Relaxed structures: Ge/AlAs0.6875P0.3125 on GaAs(110)

Each layer is strained to the substrate's lattice, and an alloy is one quasirandom cell.

A superlattice of the two layers (Al32As22Ge64P10), relaxed in r2SCAN:
128
Lattice="7.9917 0 0 0 11.302 0 0 0 31.7501" pbc="T T T"
Ge 1.992 4.259 0.939
Ge 5.999 4.259 0.942
Ge 2.003 9.911 0.944
Ge 5.988 9.911 0.936
Ge 0.001 0.03 0.998
Ge 0 5.678 1.046
Ge 3.996 5.691 0.977
Ge 3.995 0.018 1.066
Ge 0 1.52 2.958
Ge 3.996 1.521 2.994
Ge 2.001 2.939 2.996
Ge 5.99 2.939 2.997
Ge 0 7.162 2.991
Ge 3.995 7.162 2.955
Ge 1.994 8.578 2.988
Ge 5.997 8.578 2.985
Ge 0 0.093 4.96
Ge 3.996 0.092 4.982
Ge 1.997 4.33 5.001
Ge 5.994 4.33 5.001
Ge 0 5.743 4.986
Ge 3.996 5.743 4.963
Ge 1.999 9.979 4.991
Ge 5.993 9.979 4.991
Ge 0 1.501 6.969
Ge 3.996 1.501 6.983
Ge 1.998 2.915 6.996
Ge 5.993 2.915 6.994
Ge 0 7.157 6.982
Ge 3.996 7.156 6.969
Ge 1.997 8.57 6.991
Ge 5.994 8.571 6.995
Ge 0 0.092 8.973
Ge 3.996 0.091 8.98
Ge 1.998 4.331 8.993
Ge 5.994 4.33 8.99
Ge -0.001 5.743 8.978
Ge 3.996 5.745 8.972
Ge 1.998 9.98 8.991
Ge 5.994 9.979 9.002
Ge 0.001 1.506 10.97
Ge 3.995 1.506 10.971
Ge 1.998 2.923 10.996
Ge 5.993 2.919 10.989
Ge 0.001 7.154 10.975
Ge 3.994 7.154 10.974
Ge 1.998 8.569 10.993
Ge 5.994 8.566 11.009
Ge 0 0.106 12.971
Ge 3.996 0.105 12.967
Ge 1.998 4.341 13
Ge 5.994 4.345 12.982
Ge 3.999 5.76 12.981
Ge 7.989 5.76 12.977
Ge 1.998 9.992 12.99
Ge 5.994 9.995 13.01
Ge 1.999 2.835 14.939
Ge 5.993 2.855 14.922
Ge 1.997 8.498 14.935
Ge 4.006 1.431 15.011
Ge 7.981 1.432 15.02
Ge 4.001 7.099 15.028
Ge 7.987 7.098 15.019
Ge 5.995 8.528 14.988
As 1.999 4.182 17.002
As 5.993 4.184 16.999
Al 0.001 5.615 16.976
Al 3.995 5.62 16.995
As 1.998 9.847 16.994
P 5.995 9.83 16.996
Al 4.048 11.218 16.95
Al 7.941 11.223 16.97
As 4.002 1.287 18.975
As 7.986 1.287 19.007
Al 2.001 2.701 18.958
Al 5.992 2.71 18.964
As 4.005 7.025 19.01
As 7.984 7.027 18.976
Al 1.996 8.429 19.005
Al 5.996 8.465 18.968
As 2.001 4.161 20.93
As 5.991 4.162 20.93
Al 7.986 5.575 20.934
P 1.997 9.814 20.943
P 5.995 9.813 20.943
Al 3.998 11.138 20.94
Al 4.002 5.601 20.999
Al 7.989 11.163 21
As 4.001 1.307 22.89
P 7.984 1.301 22.901
Al 1.953 2.681 22.886
Al 6.037 2.69 22.881
P 4.004 7.024 22.904
As 7.985 7.025 22.894
Al 2.04 8.39 22.852
Al 5.953 8.424 22.887
As 2 4.163 24.836
As 5.992 4.163 24.839
Al 3.996 5.611 24.822
As 1.996 9.817 24.84
P 5.995 9.814 24.831
Al 7.949 11.204 24.823
Al 0 5.584 24.865
Al 4.038 11.179 24.863
As 4.003 1.301 26.848
As 7.985 1.3 26.845
Al 2.002 2.721 26.814
Al 5.99 2.733 26.826
As 4.005 7.023 26.841
As 7.982 7.026 26.843
Al 5.997 8.47 26.805
Al 1.995 8.434 26.858
As 2.001 4.158 28.785
As 5.991 4.157 28.799
Al 3.999 5.589 28.841
Al 7.989 5.56 28.8
P 1.997 9.811 28.789
P 5.995 9.81 28.768
Al 3.997 11.129 28.806
Al 7.99 11.156 28.845
P 0.001 1.315 30.741
As 3.995 1.335 30.746
As 0 7.042 30.746
P 3.995 7.024 30.739
Al 2.049 8.425 30.725
Al 5.943 8.426 30.711
Al 1.946 2.718 30.765
Al 6.045 2.714 30.773
